Relaxed surfaces of GaNi3Te2 (P63/mmc)

Miller indices refer to the conventional cell with roughly a = 3.9 Å, c = 16.2 Å. A slab's termination, or an adsorbate's site, needn't be the most stable one. Unless it was free, the lattice is the bulk crystal's, which may come from another functional.

A (0001) slab (2 Ga, 6 Ni and 4 Te atoms), relaxed in r2SCAN+rVV10:
12
Lattice="3.9349 0 0 -1.9675 3.4078 0 0 0 27.3353" pbc="T T F"
Te 0 2.272 7.12
Ni 0 0 8.321
Ga 1.967 1.136 9.623
Ni 0 2.272 9.615
Ni 0 0 10.926
Te 0 2.272 12.116
Te 1.967 1.136 15.22
Ni 0 0 16.409
Ni 1.967 1.136 17.721
Ga 0 2.272 17.712
Ni 0 0 19.014
Te 1.967 1.136 20.216
